Relaxed surfaces of Ni5B2 (C2/c)

Miller indices refer to the conventional cell with roughly a = 11.3 Å, b = 4.5 Å, c = 5.1 Å, beta = 97.7°. A slab's termination, or an adsorbate's site, needn't be the most stable one. Unless it was free, the lattice is the bulk crystal's, which may come from another functional.

A (11-1) slab with N added as an adsorbate (B12NNi30), relaxed in r2SCAN with the first 21 atoms held:
43
Lattice="6.0323 0 0 2.276 6.3906 0 0 0 23.4785" pbc="T T F"
Ni 6.007 2.871 6.006
Ni 4.519 4.865 6.246
Ni 1.474 0.982 6.389
B 5.366 1.052 6.457
Ni 2.201 5.546 6.59
B 6.507 4.645 6.695
Ni 3.771 0.104 7.097
Ni 3.956 2.489 7.229
Ni 1.703 3.316 7.665
B 3.399 4.396 7.748
B 2.43 1.45 8.02
Ni 6.027 1.593 8.219
Ni 5.483 4.094 8.304
Ni 3.997 6.073 8.668
Ni 7.631 5.41 9.001
Ni 3.867 0.984 9.411
Ni 3.304 3.575 9.566
B 6.939 3.642 9.606
B 5.921 0.688 9.951
Ni 1.659 1.797 9.954
Ni 5.435 2.584 10.455
Ni 5.563 5.019 10.541
B 2.799 0.517 11.029
Ni 3.321 5.806 11.023
Ni 1.663 4.018 11.418
B 4.065 3.956 11.372
Ni 4.851 0.206 11.534
Ni 3.37 2.189 11.962
Ni 0.979 1.561 12.301
Ni 5.518 3.544 12.689
Ni 4.947 6.129 12.824
B 2.57 6.159 12.889
B 1.558 3.217 13.271
Ni 3.271 4.274 13.296
Ni 4.955 1.218 13.721
Ni 7.094 5.157 13.712
B 4.456 2.996 14.327
Ni 2.722 2.009 14.391
B 3.719 0.13 14.695
Ni 0.895 0.221 14.662
Ni 6.433 2.777 14.768
Ni 4.982 4.75 14.99
N 2.533 0.224 15.429

A (11-1) slab with N added as an adsorbate (B12NNi30), relaxed in r2SCAN with the first 21 atoms held:
43
Lattice="6.0323 0 0 2.276 6.3906 0 0 0 23.4785" pbc="T T F"
Ni 6.007 2.871 6.006
Ni 4.519 4.865 6.246
Ni 1.474 0.982 6.389
B 5.366 1.052 6.457
Ni 2.201 5.546 6.59
B 6.507 4.645 6.695
Ni 3.771 0.104 7.097
Ni 3.956 2.489 7.229
Ni 1.703 3.316 7.665
B 3.399 4.396 7.748
B 2.43 1.45 8.02
Ni 6.027 1.593 8.219
Ni 5.483 4.094 8.304
Ni 3.997 6.073 8.668
Ni 7.631 5.41 9.001
Ni 3.867 0.984 9.411
Ni 3.304 3.575 9.566
B 6.939 3.642 9.606
B 5.921 0.688 9.951
Ni 1.659 1.797 9.954
Ni 5.435 2.584 10.455
Ni 5.558 5.002 10.528
B 2.786 0.488 11
Ni 3.296 5.782 10.997
Ni 1.645 4.02 11.419
B 4.094 3.954 11.418
Ni 4.845 0.204 11.541
Ni 3.349 2.18 11.897
Ni 0.974 1.505 12.29
Ni 4.928 5.96 12.748
Ni 5.474 3.406 12.777
B 2.552 6.1 12.928
B 1.522 3.208 13.211
Ni 3.266 4.225 13.358
Ni 7.035 5.121 13.681
Ni 4.98 1.144 13.773
Ni 2.748 1.975 14.231
B 3.45 0.173 14.454
Ni 1.182 0.24 14.561
B 4.398 2.854 14.739
Ni 6.601 2.659 14.846
Ni 4.974 4.909 15.048
N 5.207 3.306 15.789

A (11-1) slab with O added as an adsorbate (B12Ni30O), relaxed in r2SCAN with the first 21 atoms held:
43
Lattice="6.0323 0 0 2.276 6.3906 0 0 0 23.4785" pbc="T T F"
Ni 6.007 2.871 6.006
Ni 4.519 4.865 6.246
Ni 1.474 0.982 6.389
B 5.366 1.052 6.457
Ni 2.201 5.546 6.59
B 6.507 4.645 6.695
Ni 3.771 0.104 7.097
Ni 3.956 2.489 7.229
Ni 1.703 3.316 7.665
B 3.399 4.396 7.748
B 2.43 1.45 8.02
Ni 6.027 1.593 8.219
Ni 5.483 4.094 8.304
Ni 3.997 6.073 8.668
Ni 7.631 5.41 9.001
Ni 3.867 0.984 9.411
Ni 3.304 3.575 9.566
B 6.939 3.642 9.606
B 5.921 0.688 9.951
Ni 1.659 1.797 9.954
Ni 5.435 2.584 10.455
Ni 5.566 5.038 10.541
B 2.806 0.528 11.04
Ni 3.333 5.835 11.059
Ni 1.659 4.049 11.392
B 4.056 3.981 11.354
Ni 4.859 0.228 11.557
Ni 3.378 2.206 11.934
Ni 0.954 1.564 12.309
Ni 5.498 3.552 12.667
Ni 4.982 6.154 12.864
B 2.537 6.183 12.963
B 1.531 3.258 13.217
Ni 3.263 4.324 13.262
Ni 7.046 5.127 13.724
Ni 4.925 1.121 13.849
Ni 2.709 2.065 14.261
B 4.441 2.942 14.252
Ni 1.06 0.259 14.67
Ni 6.448 2.712 14.703
B 3.508 0.159 14.782
Ni 4.969 4.613 14.987
O 4.955 6.335 15.824
